Relaxed structures from a DFT study of these cases:
- a single W adatom on bare monoclinic HfO2(-111)
- a 2-atom W cluster on bare monoclinic HfO2(-111)
- a 3-atom W cluster on bare monoclinic HfO2(-111)
- a 4-atom W cluster on bare monoclinic HfO2(-111)
- a 5-atom W cluster on bare monoclinic HfO2(-111)
- a 6-atom W cluster on bare monoclinic HfO2(-111)

They can include metastable forms and reference structures, such as a clean host or a free molecule. Learned potentials proposed many of the starting structures, and made any amorphous part.

A slab (Hf36O72W4, net moment 2 μB), relaxed in r2SCAN+rVV10 with the first 36 atoms held:
112
Lattice="11.8704 0 0 -4.9449 11.0328 0 0 0 27.3" pbc="T T F"
O 7.924 3.174 2
O 2.319 6.852 2
O -3.286 10.529 2
O 10.59 0.416 2.448
O 4.985 4.093 2.448
O -0.62 7.771 2.448
O 4.385 0.5 2.553
O -1.22 4.177 2.553
O 5.045 7.855 2.553
O 8.164 0.628 2.949
Hf 9.442 2.306 2.904
O 2.559 4.306 2.949
Hf 3.837 5.984 2.904
O -3.046 7.983 2.949
Hf -1.768 9.662 2.904
O 1.771 1.988 3.136
O 8.036 5.665 3.136
O 2.431 9.343 3.136
Hf 3.79 2.556 3.16
Hf -1.815 6.234 3.16
Hf 4.451 9.911 3.16
Hf 6.25 0.095 3.445
Hf 0.579 0.316 3.425
Hf 0.645 3.772 3.445
Hf 6.844 3.994 3.425
Hf 6.91 7.45 3.445
Hf 1.239 7.671 3.425
O 5.826 2.098 3.943
O 0.221 5.776 3.943
O 6.486 9.454 3.943
O -0.571 2.208 4.154
O 5.695 5.886 4.154
O 0.09 9.564 4.154
O 8.513 3.06 4.492
O 2.908 6.738 4.492
O -2.697 10.416 4.492
O 3.729 2.873 5.138
O -1.862 6.564 5.135
O 4.371 10.23 5.11
O 6.62 0.189 5.488
O 1.039 3.852 5.507
O 7.29 7.492 5.501
O 0.231 0.28 5.719
O 6.501 3.947 5.73
O 0.892 7.613 5.735
Hf 5.479 2.024 6.03
Hf -0.111 5.705 6.037
Hf 6.148 9.378 6.051
O -1.379 4.11 6.199
O 4.228 0.429 6.268
Hf -0.287 2.235 6.273
Hf 5.977 5.909 6.3
O 4.889 7.773 6.27
Hf 0.383 9.595 6.284
Hf 8.55 3.539 6.473
O 4.012 5.352 6.537
Hf 2.932 7.219 6.502
Hf -2.677 10.857 6.503
O 9.632 1.706 6.553
O -1.542 9.013 6.552
Hf 8.368 0.086 6.709
Hf 2.772 3.761 6.745
Hf -2.826 7.452 6.739
O 2.408 9.2 7.038
O 1.774 1.814 7.07
O 8.052 5.513 7.063
O -3.95 9.272 7.175
O 7.218 1.932 7.273
O 1.625 5.604 7.304
O 5.15 10.366 7.528
O 4.547 2.943 7.643
O -1.059 6.549 7.66
O -0.236 2.715 8.304
O 0.351 9.982 8.331
O 5.953 6.104 8.355
O 8.821 3.572 8.612
O 3.224 7.279 8.658
O -2.429 10.865 8.669
O 2.423 3.658 8.839
O -3.149 7.323 8.827
O 3.034 11.007 8.827
O 6.137 8.708 9.13
Hf 1.481 1.722 9.291
Hf 7.576 2.007 9.317
Hf 7.742 5.388 9.262
Hf 2.019 5.661 9.356
Hf 1.982 9.139 9.376
Hf -3.747 9.273 9.4
O 0.101 0.11 9.526
Hf 4.488 3.249 9.614
Hf -1.118 6.824 9.639
Hf 5.018 10.614 9.55
O 0.892 7.414 9.707
O 5.67 1.459 9.758
O 6.537 3.783 9.811
Hf -1.17 3.385 9.901
O 0.14 5.053 9.91
Hf 5.042 7.189 9.854
Hf -0.592 10.841 9.915
O 9.434 1.613 10.178
O 3.873 5.264 10.244
O 3.29 1.729 10.301
O -2.311 5.282 10.327
O -1.549 8.837 10.296
O 3.893 9.046 10.482
O 0.278 2.302 10.834
O 6.778 6.44 10.812
O 0.982 10 10.811
W -4.701 10.824 11.669
W 7.111 8.009 12.04
W -2.766 9.368 11.954
W 5.255 9.405 12.163

A slab (Hf36O72W4), relaxed in r2SCAN+rVV10 with the first 36 atoms held:
112
Lattice="11.8704 0 0 -4.9449 11.0328 0 0 0 27.3" pbc="T T F"
O 7.924 3.174 2
O 2.319 6.852 2
O -3.286 10.529 2
O 10.59 0.416 2.448
O 4.985 4.093 2.448
O -0.62 7.771 2.448
O 4.385 0.5 2.553
O -1.22 4.177 2.553
O 5.045 7.855 2.553
O 8.164 0.628 2.949
Hf 9.442 2.306 2.904
O 2.559 4.306 2.949
Hf 3.837 5.984 2.904
O -3.046 7.983 2.949
Hf -1.768 9.662 2.904
O 1.771 1.988 3.136
O 8.036 5.665 3.136
O 2.431 9.343 3.136
Hf 3.79 2.556 3.16
Hf -1.815 6.234 3.16
Hf 4.451 9.911 3.16
Hf 6.25 0.095 3.445
Hf 0.579 0.316 3.425
Hf 0.645 3.772 3.445
Hf 6.844 3.994 3.425
Hf 6.91 7.45 3.445
Hf 1.239 7.671 3.425
O 5.826 2.098 3.943
O 0.221 5.776 3.943
O 6.486 9.454 3.943
O -0.571 2.208 4.154
O 5.695 5.886 4.154
O 0.09 9.564 4.154
O 8.513 3.06 4.492
O 2.908 6.738 4.492
O -2.697 10.416 4.492
O 3.723 2.891 5.12
O -1.879 6.561 5.133
O 4.397 10.235 5.136
O 6.635 0.177 5.501
O 1.025 3.835 5.496
O 7.301 7.54 5.5
O 0.224 0.252 5.726
O 6.501 3.947 5.739
O 0.878 7.625 5.723
Hf 5.474 2.033 6.022
Hf -0.096 5.697 6.046
Hf 6.142 9.368 6.038
O 4.219 0.414 6.211
O 4.869 7.79 6.23
Hf -0.295 2.231 6.264
O -1.373 4.095 6.252
Hf 5.99 5.934 6.297
Hf 0.37 9.589 6.275
Hf 8.54 3.526 6.492
Hf 2.906 7.188 6.511
Hf -2.665 10.872 6.476
O 9.629 1.659 6.551
O 4.064 5.365 6.568
O -1.583 9.028 6.57
Hf 8.365 0.069 6.736
Hf 2.771 3.807 6.754
Hf -2.842 7.418 6.755
O 1.736 1.818 7.036
O 2.405 9.193 7.046
O 8.066 5.487 7.064
O 1.635 5.607 7.238
O 7.22 1.929 7.283
O -3.985 9.283 7.304
O 4.482 2.862 7.582
O -1.093 6.603 7.62
O 5.194 10.251 7.658
O -0.328 2.556 8.332
O 6.172 6.515 8.263
O 0.362 9.975 8.324
O 8.835 3.559 8.642
O -2.375 10.973 8.642
O 3.169 7.305 8.654
O 8.022 0.001 8.816
O 2.377 3.611 8.805
O -3.164 7.349 8.877
Hf 1.429 1.711 9.193
Hf 7.612 1.973 9.332
Hf 7.646 5.435 9.348
Hf 2.061 9.087 9.327
Hf -3.6 9.361 9.351
O 4.281 5.201 9.505
Hf 4.493 3.133 9.583
O -0.001 5.087 9.593
Hf 2.052 5.623 9.583
Hf -1.136 6.857 9.593
Hf 5.136 10.632 9.618
O 0.234 0.135 9.707
O 6.539 3.719 9.708
O 0.84 7.435 9.707
O 5.66 1.391 9.777
Hf 4.976 7.323 9.753
Hf -1.21 3.482 9.864
O 6.393 8.857 9.925
Hf -0.51 10.732 9.932
O 9.479 1.594 10.257
O -1.755 8.975 10.257
O 3.929 9.137 10.295
O -2.376 5.338 10.357
O 3.127 1.74 10.498
O 0.474 2.729 10.845
O 1.006 9.906 10.817
O 6.384 6.114 10.87
W 2.278 3.506 11.577
W 4.595 5.283 11.555
W 2.63 6.263 12.252
W 2.998 4.325 13.543

A slab (Hf36O72W4, net moment 2 μB), relaxed in PBEsol with the first 36 atoms held:
112
Lattice="11.8704 0 0 -4.9449 11.0328 0 0 0 27.3" pbc="T T F"
O 7.924 3.174 2
O 2.319 6.852 2
O -3.286 10.529 2
O 10.59 0.416 2.448
O 4.985 4.093 2.448
O -0.62 7.771 2.448
O 4.385 0.5 2.553
O -1.22 4.177 2.553
O 5.045 7.855 2.553
O 8.164 0.628 2.949
Hf 9.442 2.306 2.904
O 2.559 4.306 2.949
Hf 3.837 5.984 2.904
O -3.046 7.983 2.949
Hf -1.768 9.662 2.904
O 1.771 1.988 3.136
O 8.036 5.665 3.136
O 2.431 9.343 3.136
Hf 3.79 2.556 3.16
Hf -1.815 6.234 3.16
Hf 4.451 9.911 3.16
Hf 6.25 0.095 3.445
Hf 0.579 0.316 3.425
Hf 0.645 3.772 3.445
Hf 6.844 3.994 3.425
Hf 6.91 7.45 3.445
Hf 1.239 7.671 3.425
O 5.826 2.098 3.943
O 0.221 5.776 3.943
O 6.486 9.454 3.943
O -0.571 2.208 4.154
O 5.695 5.886 4.154
O 0.09 9.564 4.154
O 8.513 3.06 4.492
O 2.908 6.738 4.492
O -2.697 10.416 4.492
O 3.727 2.874 5.138
O -1.861 6.56 5.135
O 4.368 10.232 5.105
O 6.616 0.193 5.484
O 1.039 3.856 5.507
O 7.289 7.487 5.499
O 0.232 0.281 5.715
O 6.503 3.948 5.726
O 0.893 7.61 5.732
Hf 5.474 2.022 6.022
Hf -0.112 5.702 6.034
Hf 6.144 9.372 6.044
O -1.381 4.108 6.195
O 4.228 0.425 6.265
Hf -0.284 2.238 6.271
Hf 5.982 5.911 6.299
O 4.884 7.77 6.26
Hf 0.386 9.596 6.285
Hf 8.547 3.539 6.474
O 4.015 5.356 6.547
Hf 2.928 7.219 6.504
Hf -2.68 10.855 6.499
O 9.634 1.711 6.56
O -1.537 9.011 6.551
Hf 8.362 0.092 6.7
Hf 2.773 3.766 6.749
Hf -2.822 7.451 6.741
O 2.405 9.202 7.031
O 1.77 1.815 7.066
O 8.05 5.511 7.067
O -3.943 9.267 7.154
O 7.217 1.934 7.269
O 1.629 5.606 7.307
O 5.139 10.372 7.504
O 4.543 2.939 7.638
O -1.055 6.545 7.661
O -0.225 2.734 8.305
O 0.347 9.968 8.34
O 5.961 6.113 8.354
O 8.828 3.573 8.617
O 3.22 7.301 8.677
O -2.417 10.87 8.656
O 2.419 3.651 8.838
O -3.144 7.321 8.827
O 3.023 11.001 8.817
O 6.114 8.711 9.065
Hf 1.496 1.707 9.275
Hf 7.571 2.009 9.309
Hf 7.743 5.389 9.264
O 0.09 0.111 9.439
Hf 2.024 5.661 9.358
Hf 1.971 9.14 9.378
Hf -3.764 9.275 9.374
Hf 5.003 10.62 9.517
Hf 4.486 3.247 9.606
Hf -1.119 6.82 9.642
O 0.887 7.406 9.711
O 5.67 1.459 9.774
O 6.534 3.783 9.798
Hf 5.061 7.205 9.847
Hf -1.171 3.373 9.894
O 0.15 5.039 9.94
Hf -0.604 10.835 9.93
O 9.428 1.608 10.16
O 3.875 5.257 10.228
O 3.291 1.729 10.298
O -2.304 5.276 10.321
O -1.556 8.831 10.323
O 3.933 9.073 10.518
O 0.247 2.214 10.84
O 6.785 6.442 10.819
O 0.98 9.994 10.815
W -4.731 10.908 11.561
W 7.128 8.095 11.937
W -2.782 9.463 11.924
W 5.276 9.468 12.155

A slab (Hf36O72W4, net moment 2 μB), relaxed in rev-vdW-DF2 with the first 36 atoms held:
112
Lattice="11.8704 0 0 -4.9449 11.0328 0 0 0 27.3" pbc="T T F"
O 7.924 3.174 2
O 2.319 6.852 2
O -3.286 10.529 2
O 10.59 0.416 2.448
O 4.985 4.093 2.448
O -0.62 7.771 2.448
O 4.385 0.5 2.553
O -1.22 4.177 2.553
O 5.045 7.855 2.553
O 8.164 0.628 2.949
Hf 9.442 2.306 2.904
O 2.559 4.306 2.949
Hf 3.837 5.984 2.904
O -3.046 7.983 2.949
Hf -1.768 9.662 2.904
O 1.771 1.988 3.136
O 8.036 5.665 3.136
O 2.431 9.343 3.136
Hf 3.79 2.556 3.16
Hf -1.815 6.234 3.16
Hf 4.451 9.911 3.16
Hf 6.25 0.095 3.445
Hf 0.579 0.316 3.425
Hf 0.645 3.772 3.445
Hf 6.844 3.994 3.425
Hf 6.91 7.45 3.445
Hf 1.239 7.671 3.425
O 5.826 2.098 3.943
O 0.221 5.776 3.943
O 6.486 9.454 3.943
O -0.571 2.208 4.154
O 5.695 5.886 4.154
O 0.09 9.564 4.154
O 8.513 3.06 4.492
O 2.908 6.738 4.492
O -2.697 10.416 4.492
O 4.367 10.231 5.12
O 3.722 2.87 5.153
O -1.867 6.562 5.151
O 6.62 0.193 5.498
O 1.042 3.856 5.521
O 7.294 7.49 5.514
O 0.23 0.278 5.734
O 6.498 3.944 5.747
O 0.888 7.608 5.753
Hf 5.476 2.022 6.045
Hf -0.114 5.704 6.055
Hf 6.147 9.375 6.061
O -1.385 4.107 6.219
O 4.225 0.423 6.296
Hf -0.286 2.237 6.296
Hf 5.98 5.91 6.325
O 4.884 7.77 6.288
Hf 0.385 9.596 6.311
Hf 8.542 3.532 6.494
Hf 2.925 7.212 6.524
Hf -2.684 10.847 6.522
O 9.631 1.703 6.575
O 4.011 5.348 6.559
O -1.542 9.005 6.573
Hf 8.363 0.079 6.731
Hf 2.77 3.755 6.777
Hf -2.828 7.442 6.775
O 1.769 1.809 7.1
O 8.046 5.508 7.098
O 2.407 9.197 7.056
O -3.955 9.263 7.207
O 7.211 1.923 7.309
O 1.619 5.598 7.346
O 5.149 10.364 7.548
O 4.549 2.934 7.682
O -1.056 6.536 7.705
O -0.24 2.718 8.349
O 5.943 6.091 8.397
O 0.34 9.951 8.386
O 8.823 3.565 8.652
O 3.221 7.287 8.707
O -2.417 10.867 8.705
O 2.419 3.645 8.883
O -3.154 7.312 8.879
O 3.027 10.987 8.864
O 6.114 8.7 9.148
Hf 1.488 1.707 9.33
Hf 7.734 5.38 9.319
Hf 7.57 1.996 9.363
Hf 2.016 5.652 9.411
Hf 1.969 9.132 9.438
Hf -3.755 9.268 9.449
O 0.09 0.103 9.517
Hf 5.008 10.591 9.578
Hf 4.483 3.237 9.666
Hf -1.125 6.811 9.699
O 5.661 1.441 9.811
O 0.885 7.399 9.779
O 6.533 3.771 9.878
Hf 5.043 7.182 9.913
Hf -1.182 3.365 9.958
O 0.143 5.028 9.993
Hf -0.611 10.823 9.993
O 9.42 1.597 10.236
O 3.864 5.255 10.31
O 3.28 1.724 10.379
O -2.317 5.264 10.397
O -1.566 8.82 10.38
O 3.917 9.046 10.581
O 0.256 2.229 10.91
O 6.776 6.431 10.884
O 0.986 9.99 10.887
W -4.738 10.899 11.671
W 7.116 8.079 12.038
W -2.784 9.454 12.031
W 5.254 9.459 12.261

A slab (Hf36O72W4), relaxed in PBEsol with the first 36 atoms held:
112
Lattice="11.8704 0 0 -4.9449 11.0328 0 0 0 27.3" pbc="T T F"
O 7.924 3.174 2
O 2.319 6.852 2
O -3.286 10.529 2
O 10.59 0.416 2.448
O 4.985 4.093 2.448
O -0.62 7.771 2.448
O 4.385 0.5 2.553
O -1.22 4.177 2.553
O 5.045 7.855 2.553
O 8.164 0.628 2.949
Hf 9.442 2.306 2.904
O 2.559 4.306 2.949
Hf 3.837 5.984 2.904
O -3.046 7.983 2.949
Hf -1.768 9.662 2.904
O 1.771 1.988 3.136
O 8.036 5.665 3.136
O 2.431 9.343 3.136
Hf 3.79 2.556 3.16
Hf -1.815 6.234 3.16
Hf 4.451 9.911 3.16
Hf 6.25 0.095 3.445
Hf 0.579 0.316 3.425
Hf 0.645 3.772 3.445
Hf 6.844 3.994 3.425
Hf 6.91 7.45 3.445
Hf 1.239 7.671 3.425
O 5.826 2.098 3.943
O 0.221 5.776 3.943
O 6.486 9.454 3.943
O -0.571 2.208 4.154
O 5.695 5.886 4.154
O 0.09 9.564 4.154
O 8.513 3.06 4.492
O 2.908 6.738 4.492
O -2.697 10.416 4.492
O 3.721 2.887 5.119
O -1.88 6.561 5.133
O 4.395 10.232 5.135
O 6.632 0.176 5.499
O 1.023 3.835 5.495
O 7.3 7.542 5.498
O 0.226 0.251 5.721
O 6.503 3.946 5.735
O 0.878 7.624 5.717
Hf 5.47 2.029 6.016
Hf -0.099 5.692 6.039
Hf 6.139 9.364 6.031
O 4.217 0.412 6.212
O -1.377 4.093 6.245
O 4.867 7.787 6.229
Hf -0.294 2.233 6.262
Hf 5.992 5.936 6.295
Hf 0.372 9.589 6.271
Hf 8.535 3.523 6.491
Hf 2.901 7.184 6.509
Hf -2.67 10.87 6.477
O 9.63 1.66 6.552
O 4.064 5.367 6.566
O -1.582 9.029 6.573
Hf 8.366 0.071 6.738
Hf 2.772 3.812 6.755
Hf -2.843 7.421 6.757
O 1.73 1.818 7.037
O 2.401 9.19 7.046
O 8.061 5.487 7.064
O 1.633 5.606 7.233
O 7.22 1.925 7.28
O -3.984 9.283 7.301
O 4.481 2.865 7.576
O -1.096 6.599 7.614
O 5.193 10.252 7.65
O -0.329 2.568 8.329
O 6.172 6.519 8.262
O 0.365 9.977 8.32
O 8.827 3.559 8.642
O -2.378 10.977 8.646
O 3.168 7.301 8.653
O 2.377 3.611 8.801
O 3.075 11.028 8.815
O -3.166 7.349 8.874
Hf 1.426 1.713 9.191
Hf 7.613 1.971 9.328
Hf 7.64 5.429 9.344
Hf 2.061 9.078 9.323
Hf -3.599 9.364 9.346
O 4.287 5.205 9.497
Hf 4.493 3.128 9.578
O -0.005 5.087 9.6
Hf 2.051 5.622 9.584
Hf -1.141 6.852 9.584
Hf 5.134 10.628 9.608
O 0.229 0.137 9.702
O 6.536 3.714 9.71
Hf 4.976 7.325 9.75
O 0.837 7.431 9.702
O 5.659 1.388 9.784
Hf -1.212 3.483 9.86
O 6.393 8.861 9.926
Hf -0.505 10.723 9.926
O 9.478 1.589 10.246
O -1.757 8.974 10.249
O -2.38 5.338 10.345
O 3.93 9.133 10.29
O 3.121 1.754 10.499
O 0.466 2.733 10.848
O 1.003 9.893 10.813
O 6.371 6.104 10.866
W 2.272 3.505 11.543
W 4.585 5.274 11.535
W 2.62 6.253 12.234
W 3.013 4.309 13.517

A slab (Hf36O72W4), relaxed in rev-vdW-DF2 with the first 36 atoms held:
112
Lattice="11.8704 0 0 -4.9449 11.0328 0 0 0 27.3" pbc="T T F"
O 7.924 3.174 2
O 2.319 6.852 2
O -3.286 10.529 2
O 10.59 0.416 2.448
O 4.985 4.093 2.448
O -0.62 7.771 2.448
O 4.385 0.5 2.553
O -1.22 4.177 2.553
O 5.045 7.855 2.553
O 8.164 0.628 2.949
Hf 9.442 2.306 2.904
O 2.559 4.306 2.949
Hf 3.837 5.984 2.904
O -3.046 7.983 2.949
Hf -1.768 9.662 2.904
O 1.771 1.988 3.136
O 8.036 5.665 3.136
O 2.431 9.343 3.136
Hf 3.79 2.556 3.16
Hf -1.815 6.234 3.16
Hf 4.451 9.911 3.16
Hf 6.25 0.095 3.445
Hf 0.579 0.316 3.425
Hf 0.645 3.772 3.445
Hf 6.844 3.994 3.425
Hf 6.91 7.45 3.445
Hf 1.239 7.671 3.425
O 5.826 2.098 3.943
O 0.221 5.776 3.943
O 6.486 9.454 3.943
O -0.571 2.208 4.154
O 5.695 5.886 4.154
O 0.09 9.564 4.154
O 8.513 3.06 4.492
O 2.908 6.738 4.492
O -2.697 10.416 4.492
O 3.718 2.889 5.134
O -1.883 6.561 5.147
O 4.392 10.233 5.151
O 6.637 0.178 5.514
O 1.027 3.835 5.508
O 7.304 7.544 5.513
O 0.222 0.249 5.742
O 0.876 7.623 5.737
O 6.498 3.943 5.756
Hf 5.47 2.032 6.037
Hf -0.099 5.695 6.061
Hf 6.139 9.367 6.054
O 4.214 0.411 6.231
Hf -0.294 2.232 6.285
O -1.379 4.093 6.271
Hf 5.994 5.936 6.32
O 4.864 7.786 6.25
Hf 0.371 9.59 6.296
Hf 8.532 3.518 6.512
Hf 2.899 7.18 6.533
Hf -2.674 10.865 6.496
O 9.627 1.654 6.57
O 4.064 5.36 6.595
O -1.584 9.024 6.59
Hf 8.363 0.062 6.768
Hf 2.768 3.802 6.784
Hf -2.844 7.412 6.785
O 1.731 1.815 7.068
O 8.062 5.485 7.089
O 2.399 9.187 7.077
O 7.212 1.919 7.32
O 1.627 5.601 7.271
O -3.992 9.277 7.341
O 4.485 2.854 7.62
O -1.089 6.596 7.657
O 5.197 10.243 7.697
O 6.16 6.507 8.303
O -0.339 2.55 8.372
O 0.352 9.966 8.369
O 8.832 3.556 8.678
O 3.167 7.3 8.696
O -2.375 10.971 8.68
O 2.377 3.603 8.846
O -3.167 7.34 8.92
O 3.073 11.021 8.86
Hf 1.425 1.707 9.24
Hf 7.606 1.965 9.38
Hf 7.637 5.429 9.403
Hf 2.057 9.078 9.378
Hf -3.603 9.355 9.4
Hf 4.484 3.125 9.634
O -0.005 5.073 9.643
O 4.278 5.2 9.576
Hf 2.048 5.61 9.648
Hf -1.142 6.843 9.643
Hf 5.13 10.623 9.671
O 0.229 0.131 9.769
O 5.656 1.382 9.841
O 6.53 3.713 9.76
Hf 4.97 7.315 9.815
O 0.836 7.425 9.774
Hf -1.222 3.47 9.922
O 6.392 8.848 9.99
Hf -0.516 10.718 9.993
O 9.466 1.585 10.324
O -1.767 8.967 10.327
O -2.383 5.327 10.425
O 3.921 9.128 10.368
O 3.116 1.734 10.568
O 0.463 2.721 10.914
O 6.385 6.103 10.937
O 1.006 9.894 10.884
W 2.268 3.494 11.649
W 4.588 5.273 11.64
W 2.613 6.266 12.318
W 3 4.318 13.633

A slab (Hf36O72W5), relaxed in r2SCAN+rVV10 with the first 36 atoms held:
113
Lattice="11.8704 0 0 -4.9449 11.0328 0 0 0 27.3" pbc="T T F"
O 7.924 3.174 2
O 2.319 6.852 2
O -3.286 10.529 2
O 10.59 0.416 2.448
O 4.985 4.093 2.448
O -0.62 7.771 2.448
O 4.385 0.5 2.553
O -1.22 4.177 2.553
O 5.045 7.855 2.553
O 8.164 0.628 2.949
Hf 9.442 2.306 2.904
O 2.559 4.306 2.949
Hf 3.837 5.984 2.904
O -3.046 7.983 2.949
Hf -1.768 9.662 2.904
O 1.771 1.988 3.136
O 8.036 5.665 3.136
O 2.431 9.343 3.136
Hf 3.79 2.556 3.16
Hf -1.815 6.234 3.16
Hf 4.451 9.911 3.16
Hf 6.25 0.095 3.445
Hf 0.579 0.316 3.425
Hf 0.645 3.772 3.445
Hf 6.844 3.994 3.425
Hf 6.91 7.45 3.445
Hf 1.239 7.671 3.425
O 5.826 2.098 3.943
O 0.221 5.776 3.943
O 6.486 9.454 3.943
O -0.571 2.208 4.154
O 5.695 5.886 4.154
O 0.09 9.564 4.154
O 8.513 3.06 4.492
O 2.908 6.738 4.492
O -2.697 10.416 4.492
O 3.723 2.92 5.138
O -1.865 6.579 5.13
O 4.408 10.255 5.125
O 6.632 0.186 5.491
O 1.044 3.851 5.51
O 7.306 7.533 5.495
O 0.233 0.266 5.735
O 6.497 3.954 5.734
O 0.878 7.615 5.74
Hf 5.45 2.048 6.035
Hf 6.15 9.364 6.029
Hf -0.094 5.696 6.068
O 4.205 0.424 6.166
O -1.384 4.097 6.18
O 4.864 7.792 6.197
Hf -0.27 2.248 6.265
Hf 5.983 5.937 6.286
Hf 0.364 9.602 6.266
Hf 8.545 3.533 6.471
Hf 2.907 7.177 6.496
Hf -2.674 10.904 6.492
O 9.646 1.672 6.581
O 4.059 5.367 6.589
O -1.563 9.025 6.607
Hf 8.371 0.095 6.698
Hf -2.819 7.414 6.746
Hf 2.773 3.788 6.82
O 8.054 5.495 7.05
O 2.418 9.201 7.005
O 1.753 1.848 7.076
O 7.211 1.929 7.259
O 1.638 5.599 7.313
O -3.988 9.271 7.28
O -1.134 6.503 7.645
O 5.179 10.231 7.64
O 4.489 2.853 7.651
O -0.285 2.714 8.281
O 6.179 6.556 8.251
O 0.435 10.143 8.28
O 8.805 3.573 8.604
O 3.231 7.386 8.62
O -2.351 10.922 8.596
O 8.027 0.019 8.784
O 2.414 3.672 8.933
O -3.176 7.355 8.884
Hf 2.151 9.152 9.204
Hf 7.569 1.99 9.298
Hf 7.691 5.414 9.276
O 0.797 7.529 9.335
Hf -3.601 9.376 9.313
Hf 1.415 1.82 9.355
O 4.266 5.28 9.515
O 0.24 0.147 9.57
O 6.505 3.747 9.617
Hf 2.123 5.73 9.6
Hf 5.16 10.671 9.583
Hf 4.447 3.14 9.701
Hf -1.197 6.918 9.653
Hf 5.023 7.372 9.733
Hf -1.261 3.42 9.834
O 0.051 5.108 9.85
Hf -0.589 10.808 9.843
O 5.711 1.396 9.903
O 6.41 8.895 9.956
O 9.445 1.611 10.209
O -1.761 9.008 10.233
O -2.367 5.304 10.346
O 3.961 9.196 10.278
O 3.228 1.567 10.378
O 0.272 2.593 10.798
O 0.899 9.762 10.836
O 6.53 6.115 10.86
W 4.776 5.379 11.464
W 0.923 7.777 11.498
W 0.501 5.482 11.856
W 2.608 4.431 12.525
W 2.9 6.702 12.544

A slab (Hf36O72W5), relaxed in r2SCAN+rVV10 with the first 36 atoms held:
113
Lattice="11.8704 0 0 -4.9449 11.0328 0 0 0 27.3" pbc="T T F"
O 7.924 3.174 2
O 2.319 6.852 2
O -3.286 10.529 2
O 10.59 0.416 2.448
O 4.985 4.093 2.448
O -0.62 7.771 2.448
O 4.385 0.5 2.553
O -1.22 4.177 2.553
O 5.045 7.855 2.553
O 8.164 0.628 2.949
Hf 9.442 2.306 2.904
O 2.559 4.306 2.949
Hf 3.837 5.984 2.904
O -3.046 7.983 2.949
Hf -1.768 9.662 2.904
O 1.771 1.988 3.136
O 8.036 5.665 3.136
O 2.431 9.343 3.136
Hf 3.79 2.556 3.16
Hf -1.815 6.234 3.16
Hf 4.451 9.911 3.16
Hf 6.25 0.095 3.445
Hf 0.579 0.316 3.425
Hf 0.645 3.772 3.445
Hf 6.844 3.994 3.425
Hf 6.91 7.45 3.445
Hf 1.239 7.671 3.425
O 5.826 2.098 3.943
O 0.221 5.776 3.943
O 6.486 9.454 3.943
O -0.571 2.208 4.154
O 5.695 5.886 4.154
O 0.09 9.564 4.154
O 8.513 3.06 4.492
O 2.908 6.738 4.492
O -2.697 10.416 4.492
O 3.709 2.882 5.106
O -1.872 6.557 5.137
O 4.403 10.243 5.138
O 6.631 0.133 5.502
O 1.017 3.868 5.488
O 7.305 7.534 5.507
O 0.23 0.259 5.735
O 6.49 3.959 5.721
O 0.901 7.628 5.73
Hf -0.122 5.702 6.028
Hf 6.15 9.387 6.042
Hf 5.482 2.024 6.052
O 4.885 7.787 6.191
O 4.226 0.414 6.262
Hf -0.278 2.245 6.288
O -1.377 4.108 6.25
Hf 5.98 5.916 6.276
Hf 0.374 9.588 6.294
Hf 8.534 3.5 6.491
Hf 2.949 7.219 6.476
O -1.592 9.034 6.539
Hf -2.676 10.899 6.5
O 9.671 1.657 6.552
O 4.035 5.384 6.572
Hf 8.385 0.1 6.747
Hf 2.76 3.764 6.712
Hf -2.83 7.445 6.74
O 1.742 1.846 7.042
O 8.046 5.494 7.053
O 2.452 9.194 7.076
O 7.26 1.917 7.169
O 1.618 5.617 7.279
O -3.983 9.283 7.307
O 4.451 2.973 7.523
O -1.052 6.62 7.638
O 5.209 10.229 7.677
O -0.315 2.638 8.336
O 6.059 6.444 8.307
O 0.351 9.783 8.351
O 8.828 3.517 8.634
O 3.245 7.258 8.619
O -2.381 10.954 8.655
O 8.069 0.006 8.841
O 2.39 3.658 8.837
O -3.175 7.334 8.833
O 5.463 1.356 9.132
Hf 7.779 5.373 9.244
O 6.337 3.808 9.303
Hf 1.99 5.686 9.323
Hf 2.15 9.077 9.266
Hf 1.327 1.788 9.378
Hf 7.476 1.978 9.388
Hf -3.593 9.329 9.359
Hf 4.374 3.225 9.556
Hf -1.101 6.929 9.606
O 0.233 0.06 9.698
Hf 5.149 10.538 9.661
O 0.086 5.144 9.779
O 0.95 7.471 9.798
Hf -0.579 10.855 9.82
Hf -1.242 3.484 9.932
Hf 5.096 7.068 9.891
O 6.42 8.727 9.969
O 3.853 5.302 10.171
O -1.729 8.944 10.237
O -2.295 5.414 10.282
O 3.965 8.977 10.325
O 9.649 1.499 10.375
O 3.189 1.691 10.496
O 0.329 2.641 10.818
O 1.177 10.123 10.814
O 6.554 5.889 10.851
W 6.515 3.806 11.621
W 6.423 0.757 11.881
W 8.292 2.201 12.038
W 4.523 2.074 12.306
W 6.285 2.872 13.77
